Relaxed surfaces of CsAl2LiZn2Te6 (C2221)

Miller indices refer to the conventional cell with roughly a = 6.0 Å, b = 39.4 Å, c = 6.0 Å. A slab's termination, or an adsorbate's site, needn't be the most stable one. Unless it was free, the lattice is the bulk crystal's, which may come from another functional.

A (010) slab (4 Al, 2 Cs, 2 Li, 12 Te and 4 Zn atoms), relaxed in r2SCAN+rVV10:
24
Lattice="5.9889 0 0 0 5.9897 0 0 0 36.365" pbc="T T F"
Cs 4.455 2.97 8.288
Te 1.461 3.01 10.321
Te 4.495 5.966 10.321
Al 0.012 1.466 11.895
Al 2.952 4.516 11.895
Te 4.449 2.964 13.435
Te 1.509 0.023 13.505
Li 5.95 4.471 15.066
Zn 3.007 1.521 15.256
Te 1.474 3.034 16.627
Te 4.517 5.98 16.635
Zn 0.006 1.514 18.183
Zn 2.989 4.509 18.182
Te 1.521 0.039 19.738
Te 4.467 2.985 19.73
Zn 5.976 4.515 21.109
Li 3.033 1.477 21.298
Te 1.486 3.018 22.86
Te 4.534 5.959 22.93
Al 0.043 1.521 24.47
Al 2.982 4.461 24.47
Te 1.533 0.016 26.044
Te 4.488 2.971 26.044
Cs 4.529 5.965 28.077

A (010) slab (4 Al, 2 Cs, 2 Li, 12 Te and 4 Zn atoms), relaxed in r2SCAN+rVV10 with the first 14 atoms held:
24
Lattice="5.9889 0 0 0 5.9897 0 0 0 36.1647" pbc="T T F"
Te 4.531 0.039 12.579
Te 1.458 2.956 12.579
Zn 2.994 4.492 13.902
Li 0 1.497 14.103
Te 4.474 3.012 15.629
Te 1.515 5.973 15.629
Al 2.994 1.497 17.166
Al 0 4.492 17.164
Te 4.507 0.014 18.712
Te 1.482 2.981 18.712
Cs 1.508 0 21.039
Cs 4.481 2.995 21.039
Te 1.482 3.009 23.365
Te 4.507 5.976 23.365
Zn 0 1.497 9.263
Te 4.278 3.208 9.392
Te 1.711 5.776 9.392
Zn 2.994 1.497 10.998
Zn 0 4.492 10.998
Al 0 1.497 24.952
Al 2.994 4.492 24.95
Te 1.65 0.152 26.529
Te 4.339 2.843 26.529
Li 0 4.492 27.577

A (170) slab (12 Al, 6 Cs, 6 Li, 36 Te and 12 Zn atoms), relaxed in r2SCAN+rVV10:
72
Lattice="5.9897 0 0 0 28.9616 0 0 0 27.4978" pbc="T T F"
Te 2.774 10.522 7.796
Te 3.127 14.745 8.073
Te 3.082 19.054 8.102
Te 3.234 6.359 8.153
Cs 2.967 2.656 8.408
Te 3.111 23.469 8.489
Li 1.608 21.174 8.558
Zn 1.789 12.719 8.846
Zn 1.907 16.887 8.828
Te 2.652 27.838 8.797
Al 1.901 8.436 8.872
Al 1.836 25.555 9.286
Li 4.291 10.553 10.121
Te 0.032 4.022 10.329
Zn 4.393 18.944 10.283
Al 4.529 6.173 10.405
Zn 4.453 14.735 10.358
Te 5.948 16.895 10.518
Te 5.954 8.398 10.608
Te 5.934 12.588 10.567
Cs 5.76 0.245 10.676
Te 5.935 21.143 10.679
Al 4.383 23.254 10.784
Te 5.829 25.464 10.933
Te 2.939 1.935 12.436
Al 1.43 4.068 12.559
Te 2.957 6.216 12.554
Te 3.064 10.485 12.555
Te 2.972 14.748 12.569
Zn 1.48 12.583 12.723
Li 1.408 16.838 12.705
Te 2.992 19.001 12.708
Cs 2.856 27.172 12.776
Zn 1.493 8.5 12.886
Al 1.427 21.106 12.888
Te 2.883 23.307 12.947
Al 4.422 1.948 14.61
Zn 4.488 14.554 14.612
Te 5.877 28.708 14.551
Cs 5.851 24.843 14.721
Te 5.987 4.052 14.79
Li 4.403 6.216 14.792
Zn 4.475 10.47 14.775
Te 5.967 8.305 14.929
Te 0.069 12.568 14.942
Te 5.952 16.838 14.944
Al 4.425 18.985 14.938
Te 5.934 21.119 15.062
Te 2.834 26.551 16.565
Al 1.388 28.76 16.713
Te 2.94 1.91 16.818
Cs 2.765 22.808 16.822
Te 2.939 10.465 16.931
Te 2.959 14.655 16.89
Te 2.953 6.158 16.98
Zn 1.458 8.319 17.14
Al 1.534 16.881 17.093
Zn 1.398 4.109 17.215
Te 3.027 19.031 17.169
Li 1.297 12.501 17.377
Al 4.831 26.46 18.212
Al 4.896 14.617 18.625
Zn 4.902 6.167 18.67
Zn 4.784 10.334 18.651
Te 5.647 24.177 18.701
Li 4.603 1.88 18.94
Te 0.116 28.546 19.009
Cs 5.962 20.397 19.09
Te 0.239 16.694 19.344
Te 0.087 3.999 19.396
Te 0.132 8.308 19.425
Te 5.769 12.531 19.702

A (150) slab (12 Al, 6 Cs, 6 Li, 36 Te and 12 Zn atoms), relaxed in r2SCAN+rVV10 with the first 32 atoms held:
72
Lattice="5.9897 0 0 0 24.9714 0 0 0 31.1775" pbc="T T F"
Li 4.492 9.142 12.558
Te 0.017 7.012 12.855
Te 2.981 22.221 12.983
Al 4.492 4.895 13.118
Al 1.497 20.077 13.267
Te 5.976 2.751 13.401
Te 3.012 17.959 13.529
Li 1.497 15.829 13.827
Te 2.956 13.736 14.08
Zn 1.497 11.588 14.391
Cs 0 24.067 14.399
Te 3.034 9.487 14.639
Zn 1.497 7.507 15.075
Te 2.978 5.238 15.223
Te 0.014 20.407 15.404
Al 1.497 3.101 15.515
Al 4.492 18.28 15.662
Te 3.009 0.974 15.773
Te 5.973 16.143 15.954
Zn 4.492 13.874 16.103
Te 0.039 11.894 16.539
Zn 4.492 9.792 16.787
Cs 2.995 22.285 16.779
Te 5.951 7.645 17.097
Li 4.492 5.551 17.351
Te 0.017 3.421 17.648
Te 2.981 18.63 17.776
Al 4.492 1.304 17.911
Al 1.497 16.486 18.06
Te 5.976 24.131 18.195
Te 3.012 14.369 18.322
Li 1.497 12.239 18.62
Te 2.699 0.868 7.932
Te 3.163 21.53 8.549
Cs 5.741 2.868 8.691
Al 1.876 23.733 8.88
Te 3.144 17.239 8.956
Li 1.601 19.353 8.985
Te 3.181 13.057 9.594
Te 3.029 8.868 10.049
Zn 1.915 15.263 10.017
Te 5.886 24.028 10.526
Zn 1.881 11.159 10.651
Al 4.449 21.833 10.818
Te 3.138 4.655 10.874
Te 5.987 19.718 11.114
Al 2.012 6.931 11.215
Zn 4.405 17.527 11.155
Te 5.977 15.538 11.703
Cs 2.947 1.027 11.877
Zn 4.455 13.408 11.887
Te 5.958 11.288 12.288
Te 2.963 10.093 18.889
Zn 1.46 7.973 19.291
Cs 5.942 20.354 19.301
Te 2.982 5.843 19.474
Zn 1.41 3.853 20.022
Al 5.007 14.45 19.963
Te 2.993 1.663 20.064
Te 0.143 16.726 20.303
Al 1.455 24.519 20.36
Zn 4.876 10.221 20.526
Te 2.891 22.324 20.651
Te 0.034 12.513 21.128
Zn 4.91 6.117 21.16
Te 0.186 8.323 21.584
Li 4.596 2.028 22.192
Te 0.149 4.141 22.222
Al 4.871 22.619 22.297
Cs 2.746 18.512 22.487
Te 0.169 24.822 22.628
Te 5.694 20.513 23.245

A (170) slab (12 Al, 6 Cs, 6 Li, 36 Te and 12 Zn atoms), relaxed in r2SCAN+rVV10:
72
Lattice="5.9897 0 0 0 28.9616 0 0 0 27.455" pbc="T T F"
Te 0.265 12.814 7.932
Te 5.85 17.006 7.878
Te 0.107 8.348 8.036
Te 0.161 4.1 8.157
Cs 0.015 0.466 8.34
Li 4.688 10.693 8.386
Te 0.066 21.181 8.558
Te 5.674 25.575 8.736
Zn 4.865 14.737 8.779
Al 4.982 6.282 8.873
Zn 4.756 18.887 9.018
Al 4.814 23.337 9.296
Te 3.072 1.854 10.25
Li 1.201 16.777 10.214
Al 1.581 4.02 10.332
Zn 1.374 12.58 10.264
Zn 1.292 8.592 10.399
Te 2.99 10.514 10.426
Te 2.945 6.265 10.476
Te 2.925 14.799 10.49
Cs 2.782 27.062 10.583
Te 2.885 18.905 10.814
Al 1.428 21.084 10.845
Te 2.811 23.312 10.915
Te 5.899 28.684 12.335
Al 4.463 1.926 12.469
Te 0.042 4.027 12.53
Te 5.986 12.575 12.543
Te 5.978 8.306 12.61
Zn 4.426 10.432 12.639
Zn 4.382 14.547 12.585
Li 4.426 6.213 12.729
Cs 5.854 25 12.748
Te 5.971 16.808 12.776
Al 4.435 18.906 13.003
Te 5.877 21.133 12.97
Te 2.883 26.547 14.485
Al 1.44 28.775 14.452
Te 2.976 1.911 14.679
Li 1.431 12.505 14.726
Cs 2.859 22.68 14.707
Zn 1.431 8.287 14.815
Te 2.984 10.413 14.845
Zn 1.387 4.171 14.87
Te 2.991 6.144 14.912
Te 3.037 14.691 14.925
Al 1.468 16.793 14.986
Te 2.904 18.996 15.12
Te 5.806 24.368 16.54
Al 4.423 26.596 16.61
Te 5.88 28.775 16.641
Cs 5.777 20.618 16.872
Te 5.92 3.92 16.965
Te 5.985 8.204 17.029
Te 5.94 12.453 16.979
Zn 4.287 10.126 17.056
Al 4.576 14.699 17.123
Li 4.196 1.942 17.241
Zn 4.369 6.139 17.191
Te 0.077 16.864 17.205
Al 1.819 24.343 18.159
Zn 1.762 28.794 18.436
Al 1.987 12.437 18.582
Zn 1.87 3.982 18.676
Te 2.679 22.105 18.719
Te 3.061 26.499 18.897
Li 1.693 8.026 19.069
Cs 3.01 18.252 19.115
Te 3.156 14.618 19.298
Te 3.102 10.371 19.419
Te 3.26 5.905 19.523
Te 2.856 1.712 19.577

A (010) slab (8 Al, 4 Cs, 4 Li, 24 Te and 8 Zn atoms), relaxed in r2SCAN+rVV10 with the first 26 atoms held:
48
Lattice="5.9889 0 0 0 5.9897 0 0 0 56.35" pbc="T T F"
Zn 0 1.497 18.183
Zn 2.994 4.492 18.182
Te 1.536 0.039 19.715
Te 4.453 2.956 19.715
Zn 0 4.492 21.039
Li 2.994 1.497 21.239
Te 1.479 3.012 22.765
Te 4.51 5.973 22.765
Al 0 1.497 24.302
Al 2.994 4.492 24.301
Te 1.513 0.014 25.848
Te 4.476 2.981 25.848
Cs 4.502 0 28.175
Cs 1.487 2.995 28.175
Te 4.476 3.009 30.502
Te 1.513 5.976 30.502
Al 2.994 1.497 32.049
Al 0 4.492 32.048
Te 4.51 0.017 33.585
Te 1.479 2.978 33.585
Li 2.994 4.492 35.111
Zn 0 1.497 35.311
Te 4.453 3.034 36.635
Te 1.536 5.951 36.635
Zn 2.994 1.497 38.168
Zn 0 4.492 38.167
Cs 4.447 2.95 8.285
Te 1.454 2.992 10.319
Te 4.489 5.946 10.318
Al 0.004 1.448 11.893
Al 2.945 4.498 11.893
Te 4.441 2.945 13.434
Te 1.505 0.008 13.503
Li 5.949 4.452 15.055
Zn 3 1.503 15.261
Te 1.468 3.023 16.627
Te 4.52 5.961 16.626
Te 4.521 0.028 39.723
Te 1.469 2.966 39.724
Zn 2.989 4.498 41.089
Li 0.04 1.457 41.295
Te 4.484 3.003 42.847
Te 1.547 5.94 42.916
Al 3.044 1.503 44.457
Al 5.985 4.443 44.457
Te 1.5 2.951 46.032
Te 4.535 5.987 46.03
Cs 1.542 5.944 48.065
